Relaxed structures from a DFT study of these cases:
- F in place of one Co atom in the top plane of the Co/Si-terminated CoSi2(110) surface
- F in place of one Co atom 1.9 Å below the Co/Si-terminated CoSi2(110) surface
- F in place of one Co atom 3.8 Å below the Co/Si-terminated CoSi2(110) surface

They can include metastable forms, forms that only their symmetry keeps from distorting, and reference structures, such as a clean host or a free molecule. Many lattices were held, and may come from another functional. Learned potentials proposed many of the starting structures, and made any amorphous part.

A slab (23 Co, 1 F and 48 Si atoms), relaxed in rev-vdW-DF2 with the first 24 atoms held:
72
Lattice="9.2596 0 0 -3.0865 8.73 0 0 0 23" pbc="T T F"
Si 0.772 1.091 5.5
Co 3.086 1.091 5.5
Si 5.401 1.091 5.5
Co 0 3.274 5.5
Si 2.315 3.274 5.5
Si 6.945 3.274 5.5
Si -0.772 5.456 5.5
Si 3.858 5.456 5.5
Co 6.173 5.456 5.5
Si 0.772 7.639 5.5
Co 3.086 7.639 5.5
Si 5.402 7.639 5.5
Co 0 0 7.39
Si 2.315 0 7.39
Si 6.945 0 7.39
Si -0.772 2.183 7.39
Si 3.858 2.183 7.39
Co 6.173 2.183 7.39
Si 0.772 4.365 7.39
Co 3.087 4.365 7.39
Si 5.401 4.365 7.39
Si -2.315 6.548 7.39
Co 0 6.548 7.39
Si 2.315 6.548 7.39
Si 0.756 1.075 9.317
Co 3.077 1.087 9.31
Si 5.394 1.088 9.28
Co -0.011 3.27 9.275
Si 2.308 3.27 9.274
Si 6.932 3.27 9.286
Si -0.77 5.458 9.282
Si 3.862 5.452 9.284
Co 6.179 5.458 9.275
Si 0.778 7.642 9.282
Co 3.092 7.637 9.273
Si 5.414 7.651 9.31
Si 0.774 4.372 11.148
Si -2.298 6.561 11.147
Si 2.321 0.019 11.22
Si 6.948 0.001 11.154
Si 3.828 2.158 11.224
Co 6.137 2.176 11.177
Si 8.464 2.182 11.15
Co 3.083 4.344 11.17
Si 5.393 4.37 11.164
Si 2.334 6.542 11.168
Co 0.02 6.56 11.168
Co 0 0.002 11.253
Co 0.008 3.254 12.99
Co 6.166 5.501 12.989
Co 3.131 7.649 13.021
Si 5.407 1.095 13.092
Si 2.308 3.313 13.103
Si 6.925 3.304 13.06
Si -0.76 5.442 13.056
Si 3.861 5.458 13.076
Si 0.826 7.611 13.076
Si 0.717 1.067 13.192
Co 3.048 1.073 13.199
Si 5.466 7.712 13.29
Si 3.971 2.32 14.843
Si 0.794 4.356 14.948
Co 3.115 4.414 14.943
Co -0.022 6.536 14.912
Si -0.841 8.622 14.936
Si 3.742 8.728 14.95
Co 6.235 2.203 14.958
Si -0.79 2.428 14.952
Si 5.45 4.428 14.981
Si 6.975 6.38 14.956
Si 2.294 6.599 14.975
F 1.835 0.589 16.364

A slab (23 Co, 1 F and 48 Si atoms), relaxed in rev-vdW-DF2 with the first 24 atoms held:
72
Lattice="9.2596 0 0 -3.0865 8.73 0 0 0 23" pbc="T T F"
Si 0.772 1.091 5.5
Co 3.086 1.091 5.5
Si 5.401 1.091 5.5
Co 0 3.274 5.5
Si 2.315 3.274 5.5
Si 6.945 3.274 5.5
Si -0.772 5.456 5.5
Si 3.858 5.456 5.5
Co 6.173 5.456 5.5
Si 0.772 7.639 5.5
Co 3.086 7.639 5.5
Si 5.402 7.639 5.5
Co 0 0 7.39
Si 2.315 0 7.39
Si 6.945 0 7.39
Si -0.772 2.183 7.39
Si 3.858 2.183 7.39
Co 6.173 2.183 7.39
Si 0.772 4.365 7.39
Co 3.087 4.365 7.39
Si 5.401 4.365 7.39
Si -2.315 6.548 7.39
Co 0 6.548 7.39
Si 2.315 6.548 7.39
Co 6.173 5.456 9.214
Si 0.764 1.075 9.314
Co 3.087 1.091 9.297
Si 5.41 1.107 9.314
Co 0.006 3.27 9.298
Si 2.327 3.286 9.314
Si 6.963 3.26 9.283
Si -0.752 5.443 9.283
Si 3.839 5.469 9.283
Si 0.76 7.626 9.315
Co 3.081 7.643 9.299
Si 5.383 7.652 9.283
Si 5.303 4.225 10.972
Si -2.216 6.687 10.972
Si 2.341 0.036 11.205
Si 6.93 0.008 11.191
Si 3.833 2.146 11.205
Si -0.756 2.174 11.191
Co 6.178 2.209 11.239
Si 0.785 4.353 11.191
Co 3.11 4.378 11.24
Co -0.023 6.534 11.239
Si 2.302 6.559 11.191
Co 6.169 8.703 11.24
F 6.175 5.455 11.999
Co 3.086 1.091 13.079
Co -0.047 3.307 13.06
Co 3.133 7.606 13.06
Si 0.762 1.123 13.152
Si 5.411 1.058 13.151
Si 6.952 3.139 13.221
Si 2.282 3.272 13.152
Si 3.731 5.419 13.221
Si -0.642 5.495 13.221
Si 0.806 7.641 13.151
Si 5.394 7.771 13.221
Si 5.465 4.454 14.809
Si 6.882 6.458 14.809
Co 0.028 0.031 15.043
Si 2.324 0.014 14.988
Si 3.848 2.17 14.988
Co 6.144 2.151 15.043
Co 3.067 4.329 15.043
Co 0.02 6.585 15.043
Si 2.314 6.593 15.049
Si 3.815 8.716 15.048
Si -0.727 2.198 15.051
Si 0.771 4.318 15.051

A slab (23 Co, 1 F and 48 Si atoms), relaxed in rev-vdW-DF2 with the first 24 atoms held:
72
Lattice="9.2596 0 0 -3.0865 8.73 0 0 0 23" pbc="T T F"
Si 0.772 1.091 5.5
Co 3.086 1.091 5.5
Si 5.401 1.091 5.5
Co 0 3.274 5.5
Si 2.315 3.274 5.5
Si 6.945 3.274 5.5
Si -0.772 5.456 5.5
Si 3.858 5.456 5.5
Co 6.173 5.456 5.5
Si 0.772 7.639 5.5
Co 3.086 7.639 5.5
Si 5.402 7.639 5.5
Co 0 0 7.39
Si 2.315 0 7.39
Si 6.945 0 7.39
Si -0.772 2.183 7.39
Si 3.858 2.183 7.39
Co 6.173 2.183 7.39
Si 0.772 4.365 7.39
Co 3.087 4.365 7.39
Si 5.401 4.365 7.39
Si -2.315 6.548 7.39
Co 0 6.548 7.39
Si 2.315 6.548 7.39
Si 0.762 1.072 9.303
Co 3.079 1.086 9.293
Si 5.39 1.072 9.263
Si 6.965 3.24 9.281
Co 0.011 3.271 9.287
Si 2.331 3.281 9.308
Si -0.748 5.454 9.278
Si 3.834 5.459 9.267
Co 6.18 5.456 9.346
Si 0.748 7.622 9.311
Co 3.073 7.619 9.284
Si 5.391 7.655 9.269
Si 5.328 4.228 10.997
Si -2.271 6.645 11.095
Si 2.323 0.02 11.196
Co 6.18 2.107 11.153
Si -0.75 2.172 11.16
Si 3.849 2.158 11.185
Si 0.796 4.352 11.169
Co 3.124 4.389 11.225
Co -0.042 6.524 11.238
Si 2.278 6.563 11.176
Si 3.858 8.69 11.168
Co 6.159 8.707 11.224
F 6.123 4.559 12.65
Co -0.01 3.306 13.045
Si 0.755 1.104 13.133
Co 3.087 1.106 13.066
Si 5.39 1.101 13.13
Si 7.062 2.983 13.123
Si 2.311 3.277 13.135
Si 3.656 5.509 13.144
Si 0.779 7.652 13.142
Co 3.089 7.659 13.055
Si -0.624 5.493 13.201
Si 5.408 7.625 13.158
Si 6.869 6.442 14.843
Si 2.331 0.04 14.971
Si 6.941 0.016 14.964
Si 3.885 2.216 14.96
Co 6.212 2.238 14.99
Si 0.796 4.334 15.035
Co 3.134 4.416 14.968
Co -0.013 6.59 15.027
Co -3.052 8.713 14.989
Si -0.671 2.202 15.076
Si 2.289 6.618 15.057
Si 5.408 4.388 15.169

A slab (23 Co, 1 F and 48 Si atoms), relaxed in rev-vdW-DF2 with the first 24 atoms held:
72
Lattice="9.2596 0 0 -3.0865 8.73 0 0 0 23" pbc="T T F"
Si 0.772 1.091 5.5
Co 3.086 1.091 5.5
Si 5.401 1.091 5.5
Co 0 3.274 5.5
Si 2.315 3.274 5.5
Si 6.945 3.274 5.5
Si -0.772 5.456 5.5
Si 3.858 5.456 5.5
Co 6.173 5.456 5.5
Si 0.772 7.639 5.5
Co 3.086 7.639 5.5
Si 5.402 7.639 5.5
Co 0 0 7.39
Si 2.315 0 7.39
Si 6.945 0 7.39
Si -0.772 2.183 7.39
Si 3.858 2.183 7.39
Co 6.173 2.183 7.39
Si 0.772 4.365 7.39
Co 3.087 4.365 7.39
Si 5.401 4.365 7.39
Si -2.315 6.548 7.39
Co 0 6.548 7.39
Si 2.315 6.548 7.39
Si 0.768 1.064 9.302
Co 3.086 1.092 9.29
Si 5.405 1.12 9.303
Co 0.024 3.257 9.285
Si 2.339 3.287 9.302
Si 6.957 3.27 9.269
Si -0.764 5.446 9.269
Si 3.849 5.468 9.269
Co 6.172 5.457 9.322
Si 0.746 7.626 9.303
Si 5.388 7.644 9.269
Co 3.061 7.657 9.285
Si 6.93 0.042 11.152
Si -0.756 2.145 11.155
Si 3.866 2.194 11.157
Co 6.186 2.247 11.198
Si 0.812 4.363 11.155
Co 3.141 4.398 11.198
Si 5.419 4.393 11.225
Co -0.057 6.514 11.198
Si 2.27 6.548 11.153
Si 6.925 6.522 11.224
Si -0.78 8.719 11.157
Co 6.16 8.668 11.198
Co 3.085 1.092 12.989
Co -0.039 3.301 12.993
Co 3.124 7.613 12.985
Si 0.771 1.118 13.067
Si 5.4 1.066 13.067
Si 2.29 3.266 13.068
Si 6.935 3.31 13.115
Si -0.809 5.454 13.115
Si 3.893 5.462 13.114
Si 0.796 7.649 13.067
Si 5.408 7.604 13.114
Si 5.273 4.184 14.842
Si -2.188 6.728 14.841
Co 0.002 0.04 14.897
Co 6.167 2.143 14.898
Si -0.758 2.211 14.939
Si 0.749 4.344 14.939
Co 3.05 4.351 14.897
Co 0.036 6.568 14.898
Si 2.339 6.579 14.941
Si 3.838 8.698 14.94
Si 2.369 0.083 14.992
Si 3.798 2.103 14.99
F 6.174 5.458 15.864

A slab (23 Co, 1 F and 48 Si atoms), relaxed in rev-vdW-DF2 with the first 24 atoms held:
72
Lattice="9.2596 0 0 -3.0865 8.73 0 0 0 23" pbc="T T F"
Si 0.772 1.091 5.5
Co 3.086 1.091 5.5
Si 5.401 1.091 5.5
Co 0 3.274 5.5
Si 2.315 3.274 5.5
Si 6.945 3.274 5.5
Si -0.772 5.456 5.5
Si 3.858 5.456 5.5
Co 6.173 5.456 5.5
Si 0.772 7.639 5.5
Co 3.086 7.639 5.5
Si 5.402 7.639 5.5
Co 0 0 7.39
Si 2.315 0 7.39
Si 6.945 0 7.39
Si -0.772 2.183 7.39
Si 3.858 2.183 7.39
Co 6.173 2.183 7.39
Si 0.772 4.365 7.39
Co 3.087 4.365 7.39
Si 5.401 4.365 7.39
Si -2.315 6.548 7.39
Co 0 6.548 7.39
Si 2.315 6.548 7.39
Si 0.736 1.041 9.337
Co 3.066 1.1 9.284
Si 5.378 1.104 9.285
Co 0.015 3.257 9.284
Si 2.323 3.285 9.278
Si 6.926 3.292 9.285
Si -0.752 5.438 9.285
Si 3.851 5.446 9.277
Co 6.158 5.473 9.283
Si 0.796 7.627 9.285
Co 3.108 7.63 9.283
Si 5.439 7.691 9.341
Si 2.454 0.002 11.143
Si -0.816 2.314 11.144
Si 6.989 6.42 11.142
Si 3.723 8.729 11.143
Si 3.884 2.188 11.201
Co 6.199 2.165 11.208
Si 5.406 4.34 11.201
Si 0.769 4.391 11.201
Co 3.087 4.366 11.187
Si 2.291 6.543 11.201
Co -0.025 6.566 11.208
F 0.004 0.004 12.324
Co 3.036 1.071 13.027
Co -0.002 3.22 13.027
Co 6.176 5.514 13.026
Co 3.14 7.661 13.027
Si 2.336 3.304 13.127
Si 3.838 5.428 13.128
Si 5.389 1.109 13.158
Si 6.923 3.283 13.158
Si -0.75 5.45 13.158
Si 0.787 7.621 13.158
Si 0.837 1.183 13.499
Si 5.339 7.551 13.499
Si 3.813 2.141 14.996
Co 6.148 2.202 15.005
Si 0.748 4.308 14.996
Co 3.087 4.366 14.991
Si 5.427 4.425 14.997
Co 0.027 6.53 15.005
Si 2.363 6.592 14.997
Si 2.398 0.016 15.08
Si -0.784 2.267 15.081
Si 6.958 6.464 15.082
Si 3.776 8.716 15.082
Co 0.001 0.001 15.222
